Relaxed crystal structures

CsRb2LuTe3 (C2/m), relaxed in HSEsol:
{"group": "C2/m", "cell": {"a": 9.889, "b": 15.599, "c": 8.936, "beta": 100.74}, "sites": [["Cs", "4g", 0, 0.1765, 0], ["Rb", "4h", 0, 0.2437, 0.5], ["Rb", "4i", 0.3895, 0, 0.1326], ["Lu", "4i", 0.1766, 0, 0.6399], ["Te", "4i", 0.1041, 0, 0.3102], ["Te", "8j", 0.1891, 0.3519, 0.2285]]}

Rb2Te2 (Pbam), relaxed in HSEsol:
{"group": "Pbam", "cell": {"a": 5.776, "b": 11.023, "c": 4.814}, "sites": [["Rb", "4g", 0.1703, 0.1342, 0], ["Te", "4h", 0.1409, 0.3971, 0.5]]}

Rb2Te3 (Pnma), relaxed in HSEsol:
{"group": "Pnma", "cell": {"a": 15.865, "b": 10.65, "c": 4.68}, "sites": [["Rb", "8d", 0.1231, 0.0298, 0.2159], ["Te", "4c", 0.0168, 0.25, 0.6981], ["Te", "4c", 0.2404, 0.25, 0.786], ["Te", "4c", 0.3768, 0.25, 0.1647]]}

Cs5Te3 (I4/m), relaxed in HSEsol:
{"group": "I4/m", "cell": {"a": 14.743, "c": 6.911}, "sites": [["Cs", "4d", 0, 0.5, 0.25], ["Cs", "8h", 0.0881, 0.2167, 0], ["Cs", "8h", 0.274, 0.4086, 0], ["Te", "4e", 0, 0, 0.2994], ["Te", "8h", 0.1557, 0.6568, 0]]}

Cs2RbTe3 (C2/m), relaxed in HSEsol:
{"group": "C2/m", "cell": {"a": 10.861, "b": 17.567, "c": 5.982, "beta": 94.68}, "sites": [["Cs", "8j", 0.1718, 0.1654, 0.2057], ["Rb", "4i", 0.3514, 0, 0.6849], ["Te", "4g", 0, 0.3492, 0], ["Te", "4h", 0, 0.3202, 0.5], ["Te", "4i", 0.0338, 0, 0.7767]]}

Rb2Te5 (C2/m), relaxed in HSEsol:
{"group": "C2/m", "cell": {"a": 11.547, "b": 9.139, "c": 5.697, "beta": 116.99}, "sites": [["Rb", "4i", 0.3199, 0, 0.6453], ["Te", "2a", 0, 0, 0], ["Te", "8j", 0.0937, 0.236, 0.7602]]}

Lu2Te3 (Fddd), relaxed in HSEsol:
{"group": "Fddd", "origin": 2, "cell": {"a": 8.475, "b": 11.973, "c": 25.389}, "sites": [["Lu", "16g", 0.125, 0.125, 0.0425], ["Lu", "16g", 0.125, 0.125, 0.3753], ["Te", "16e", 0.3783, 0.125, 0.125], ["Te", "32h", 0.1243, 0.3754, 0.2081]]}

CsTe4 (P21/c), relaxed in HSEsol:
{"group": "P2_1/c", "cell": {"a": 7.835, "b": 7.217, "c": 14.089, "beta": 93.41}, "sites": [["Cs", "4e", 0.1451, 0.1227, 0.3518], ["Te", "4e", 0.1283, 0.6094, 0.4667], ["Te", "4e", 0.3472, 0.5191, 0.2136], ["Te", "4e", 0.3767, 0.5562, 0.6246], ["Te", "4e", 0.4592, 0.1921, 0.5684]]}

Cs2Te3 (Cmc21), relaxed in HSEsol:
{"group": "Cmc2_1", "cell": {"a": 8.493, "b": 12.152, "c": 8.5}, "sites": [["Cs", "4a", 0, 0.0829, 0], ["Cs", "4a", 0, 0.4106, 0.2178], ["Te", "4a", 0, 0.2822, 0.6551], ["Te", "8b", 0.2495, 0.3303, 0.8527]]}

Cs2Te3 (Pnma), relaxed in HSEsol:
{"group": "Pnma", "cell": {"a": 15.927, "b": 11.278, "c": 4.816}, "sites": [["Cs", "8d", 0.1232, 0.0305, 0.2156], ["Te", "4c", 0.0152, 0.25, 0.7033], ["Te", "4c", 0.2406, 0.25, 0.7758], ["Te", "4c", 0.3756, 0.25, 0.1446]]}

Cs2Te2 (Pbam), relaxed in HSEsol:
{"group": "Pbam", "cell": {"a": 6.069, "b": 11.493, "c": 4.949}, "sites": [["Cs", "4g", 0.1679, 0.1369, 0], ["Te", "4h", 0.1361, 0.4034, 0.5]]}

Cs2Te (Pnma), relaxed in HSEsol:
{"group": "Pnma", "cell": {"a": 9.31, "b": 5.72, "c": 11.415}, "sites": [["Cs", "4c", 0.0318, 0.25, 0.1742], ["Cs", "4c", 0.1468, 0.25, 0.5709], ["Te", "4c", 0.2456, 0.25, 0.8834]]}

Rb2Te (Fm-3m), relaxed in HSEsol:
{"group": "Fm-3m", "cell": {"a": 8.431}, "sites": [["Rb", "8c", 0.25, 0.25, 0.25], ["Te", "4a", 0, 0, 0]]}
